Relaxed point defects in Ti10BSb6 (P-31m)

Each is one defect in a periodic cell, named by the atoms that it adds and removes. Nearby atoms may have rearranged, and its site needn't be the most stable one. Unless it was free, the lattice is the bulk crystal's, which may come from another functional.

One interstitial O atom (B3OSb18Ti30), relaxed in r2SCAN with the lattice free:
52
Lattice="3.997 -6.9231 -5.4439 -7.9941 0 -5.4439 3.997 6.9231 -5.4439" pbc="T T T"
B 0 -0.003 -16.213
Ti -0.936 -1.625 -15.007
Ti 1.873 -0.003 -15.007
Ti -0.936 1.619 -15.007
Sb -1.579 -2.737 -12.273
Sb 3.157 -0.003 -12.273
Sb -1.579 2.731 -12.273
Ti 0.935 -1.622 -12.202
Ti -1.869 -0.003 -12.202
Ti 0.935 1.616 -12.202
Ti 0 -4.608 -10.892
Ti -3.988 -2.305 -10.892
Ti 3.988 -2.305 -10.892
B 0 -0.003 -10.892
Ti -3.988 2.299 -10.892
Ti 3.988 2.299 -10.892
Ti 0 4.602 -10.892
Ti -0.935 -1.622 -9.582
Ti 1.869 -0.003 -9.582
Ti -0.935 1.616 -9.582
Sb -2.425 -4.203 -9.502
Sb 1.579 -2.737 -9.511
Sb -3.157 -0.003 -9.511
Sb 4.85 -0.003 -9.502
Sb 1.579 2.731 -9.511
Sb -2.425 4.197 -9.502
Ti 0.018 -4.629 -8.17
Ti -4.015 -2.3 -8.17
Ti 3.997 -2.332 -8.17
Ti -4.015 2.294 -8.17
Ti 3.997 2.325 -8.17
Ti 0.018 4.623 -8.17
Sb 2.402 -4.163 -6.799
Sb -1.572 -2.726 -6.838
Ti 0.936 -1.625 -6.777
Sb -4.804 -0.003 -6.799
Ti -1.873 -0.003 -6.777
Sb 3.144 -0.003 -6.838
Ti 0.936 1.619 -6.777
Sb -1.572 2.72 -6.838
Sb 2.402 4.157 -6.799
B 0 -0.003 -5.571
Sb 1.595 -2.766 -4.097
Ti -0.879 -1.525 -4.08
Sb -3.19 -0.003 -4.097
Ti 1.757 -0.003 -4.08
Ti -0.879 1.519 -4.08
Sb 1.595 2.76 -4.097
O 0 -0.003 -2.726
Ti 0.879 -1.525 -1.372
Ti -1.757 -0.003 -1.372
Ti 0.879 1.519 -1.372
